Relaxed structures: P-4m2 InGaP2(112) [zincblende (110)] on I-42d CuInS2(110)

2 cells of InGaP2(112) on 2 of CuInS2(110), with [11-1] along [1-10]; the film is strained by −1.5% and −3.1% in the plane and +1.5% along its normal. The learned potential PET-MAD placed the film on the substrate, for up to three pairs of terminations. DFT then relaxed up to 6 Å on each side of the interface, with the rest of the substrate held and the rest of the film rigid, and the same atoms of each slab alone.

The interface (24 Cu, 22 Ga, 46 In, 44 P and 48 S atoms), relaxed in r2SCAN+rVV10:
184
Lattice="4.4591 6.3681 0 -9.0945 6.3681 0 0 0 57.6" pbc="T T F"
S 1.046 3.769 6.701
S -1.272 10.137 6.701
S -1.075 0.843 6.825
S -3.393 7.211 6.825
In -5.427 5.997 7.433
In 1.35 5.997 7.433
Cu -0.854 2.984 7.501
Cu -3.172 9.352 7.501
Cu -4.719 3.312 8.683
Cu 2.058 3.312 8.683
S -2.435 3.916 8.77
S -4.753 10.284 8.77
In -9.027 6.399 8.85
In -2.251 6.399 8.85
S -6.765 7.344 8.99
S 0.012 7.344 8.99
S -5.639 4.064 10.676
S 1.138 4.064 10.676
In -1.183 3.179 10.785
Cu -5.688 6.367 10.785
Cu 1.089 6.367 10.785
In -3.501 9.547 10.785
S -3.504 7.072 10.91
S 3.273 7.072 10.91
S -6.908 7.072 12.622
S -0.131 7.072 12.622
Cu 0 0 12.735
In -4.547 3.184 12.735
In 2.229 3.184 12.735
Cu -2.318 6.368 12.735
S -2.231 4.072 12.847
S -4.549 10.441 12.847
S -1.072 0.888 14.565
S -3.39 7.256 14.565
Cu -1.159 3.184 14.678
In -5.706 6.368 14.678
In 1.071 6.368 14.678
Cu -3.477 9.552 14.678
S 1.028 3.888 14.791
S -1.29 10.256 14.791
S -2.36 3.888 16.509
S -4.678 10.256 16.509
In 0 0 16.622
Cu -4.547 3.184 16.622
Cu 2.23 3.184 16.622
In -2.318 6.368 16.622
S -6.778 7.256 16.734
S -0.001 7.257 16.734
S -5.619 4.072 18.452
S 1.157 4.073 18.452
In -1.159 3.184 18.565
Cu -5.706 6.368 18.565
Cu 1.071 6.368 18.565
In -3.477 9.552 18.565
S -3.519 7.072 18.678
S 3.257 7.072 18.678
S -6.908 7.072 20.396
S -0.131 7.072 20.396
Cu 0 0 20.509
In -4.547 3.184 20.509
In 2.23 3.184 20.509
Cu -2.318 6.368 20.509
S -2.231 4.072 20.621
S -4.549 10.441 20.621
S -1.072 0.888 22.339
S -3.39 7.256 22.339
Cu -1.159 3.184 22.452
In -5.706 6.368 22.452
In 1.071 6.368 22.452
Cu -3.477 9.552 22.452
S 1.028 3.888 22.565
S -1.29 10.256 22.565
S -2.369 3.889 24.284
S -4.684 10.258 24.271
In -9.089 6.372 24.395
In -2.3 6.372 24.381
Cu -6.861 9.545 24.389
Cu -0.091 9.542 24.396
S -6.773 7.259 24.518
S 0.013 7.257 24.511
S -5.624 4.102 26.204
S 1.167 4.089 26.207
In -1.128 3.178 26.303
In -3.459 9.533 26.299
Cu -5.708 6.391 26.372
Cu 1.078 6.384 26.372
S -3.516 7.064 26.427
S 3.269 7.085 26.454
S -0.166 7.156 28.138
S -4.678 10.574 28.241
In -4.62 3.249 28.307
In 2.111 3.151 28.311
Cu -2.351 6.443 28.344
S -6.833 7.049 28.253
Cu 0.027 0.172 28.361
S -2.242 4.107 28.364
P -3.572 7.193 30.061
P -1.035 0.891 30.186
P 0.875 4.105 30.267
Ga -5.767 6.514 30.285
In 1.035 6.6 30.273
Ga -1.261 3.182 30.37
P -5.698 4.16 30.368
In -3.577 9.639 30.358
Ga -0.145 0.199 32.25
P -2.45 4.076 32.197
In -2.498 6.583 32.231
P -6.992 7.245 32.178
Ga -4.656 3.326 32.334
In 2.104 3.362 32.335
P -0.122 7.364 32.377
P -4.657 10.592 32.402
P -1.263 0.905 34.224
P -5.817 4.097 34.24
In -1.297 3.392 34.327
In -5.836 6.589 34.318
Ga 0.968 6.56 34.325
Ga -3.58 9.732 34.334
P 1.05 4.22 34.437
P -3.48 7.393 34.412
P -0.179 7.29 36.268
P -4.726 10.474 36.268
In -0.123 0.224 36.365
In -4.67 3.408 36.365
Ga 2.138 3.392 36.36
Ga -2.409 6.576 36.36
P -2.326 4.237 36.457
P -6.873 7.421 36.457
P 0.995 4.127 38.303
P -3.552 7.311 38.303
Ga -1.236 3.412 38.395
Ga -5.783 6.596 38.395
In 0.962 6.613 38.401
In -3.585 9.796 38.401
P -1.152 1.073 38.492
P -5.699 4.258 38.492
P -2.379 4.147 40.339
P -6.926 7.331 40.339
Ga -0.062 0.249 40.43
Ga -4.609 3.433 40.43
In 2.136 3.449 40.436
In -2.412 6.633 40.436
P -0.067 7.462 40.527
P -4.614 10.646 40.527
P -1.206 0.984 42.374
P -5.753 4.168 42.374
In -1.238 3.47 42.471
Ga 1.023 6.638 42.465
In -5.786 6.654 42.471
Ga -3.524 9.822 42.465
P 1.107 4.299 42.562
P -3.441 7.483 42.562
P -0.12 7.373 44.409
P -4.668 10.557 44.409
In -0.065 0.307 44.506
In -4.612 3.491 44.506
Ga 2.197 3.475 44.5
Ga -2.351 6.659 44.5
P -2.267 4.32 44.597
P -6.815 7.504 44.597
Ga -1.156 3.485 46.505
P 1.087 4.18 46.476
Ga -5.703 6.669 46.505
In 1.02 6.67 46.51
P -3.46 7.364 46.476
In -3.527 9.854 46.51
P -1.091 1.14 46.643
P -5.638 4.324 46.643
P -2.337 4.226 48.434
P -6.884 7.41 48.434
Ga -0.009 0.319 48.613
Ga -4.556 3.503 48.613
P 0.003 7.53 48.649
P -4.545 10.714 48.649
In 2.191 3.529 48.694
In -2.356 6.713 48.694
In -0.902 3.282 50.219
In -5.449 6.466 50.219
Ga 1.426 6.495 50.166
Ga -3.121 9.679 50.166
P -0.934 0.865 50.741
P -5.481 4.048 50.741
P 1.218 4.34 50.927
P -3.33 7.524 50.927

The strained slab of P-4m2 InGaP2(112) [zincblende (110)] alone (22 Ga, 22 In and 44 P atoms), relaxed in r2SCAN+rVV10:
88
Lattice="4.4591 6.3681 0 -9.0945 6.3681 0 0 0 34.56" pbc="T T F"
P 0.972 4.007 6.774
P -3.575 7.192 6.774
P -0.931 0.864 6.962
P -5.478 4.049 6.962
In 1.263 6.366 7.469
In -3.284 9.551 7.469
Ga -0.975 3.085 7.562
Ga -5.522 6.269 7.562
In 2.075 3.385 9
In -2.472 6.569 9
Ga -0.13 0.172 9.093
Ga -4.677 3.356 9.093
P -2.441 4.07 9.073
P -6.989 7.254 9.073
P -0.122 7.389 9.264
P -4.669 10.573 9.264
P -1.261 0.906 11.07
P -5.808 4.09 11.07
In -1.267 3.4 11.205
P 1.095 4.195 11.226
Ga 0.972 6.538 11.2
In -5.814 6.584 11.205
P -3.452 7.379 11.226
Ga -3.575 9.722 11.2
P -0.182 7.291 13.117
P -4.729 10.476 13.117
In -0.126 0.225 13.214
In -4.673 3.409 13.214
Ga 2.135 3.393 13.209
Ga -2.412 6.577 13.209
P -2.329 4.238 13.306
P -6.876 7.422 13.306
Ga -1.238 3.414 15.244
P 0.992 4.128 15.152
Ga -5.786 6.598 15.244
In 0.959 6.614 15.249
P -3.555 7.312 15.152
In -3.588 9.798 15.249
P -1.155 1.075 15.341
P -5.702 4.259 15.341
P -2.382 4.149 17.187
P -6.929 7.333 17.187
Ga -0.065 0.251 17.279
Ga -4.612 3.435 17.279
In 2.133 3.451 17.284
In -2.415 6.635 17.284
P -0.07 7.464 17.376
P -4.617 10.648 17.376
P -1.209 0.986 19.222
P -5.756 4.17 19.222
In -1.241 3.472 19.32
Ga 1.02 6.64 19.314
In -5.788 6.656 19.32
Ga -3.527 9.824 19.314
P 1.104 4.301 19.411
P -3.444 7.485 19.411
Ga 2.194 3.477 21.349
Ga -2.354 6.66 21.349
P -0.123 7.375 21.257
P -4.671 10.559 21.257
In -0.068 0.308 21.355
In -4.615 3.493 21.355
P -2.27 4.322 21.446
P -6.818 7.506 21.446
P 1.085 4.181 23.325
P -3.463 7.365 23.325
Ga -1.159 3.487 23.354
Ga -5.706 6.671 23.354
In 1.017 6.672 23.358
In -3.53 9.856 23.358
P -1.094 1.142 23.491
P -5.641 4.326 23.491
P -2.34 4.228 25.283
P -6.887 7.412 25.283
Ga -0.012 0.321 25.462
Ga -4.559 3.505 25.462
In 2.188 3.531 25.543
In -2.359 6.715 25.543
P 0 7.531 25.497
P -4.547 10.716 25.497
Ga 1.423 6.497 27.014
Ga -3.124 9.681 27.014
In -0.905 3.284 27.068
In -5.452 6.468 27.068
P -0.937 0.866 27.59
P -5.484 4.05 27.59
P 1.215 4.342 27.775
P -3.333 7.526 27.775
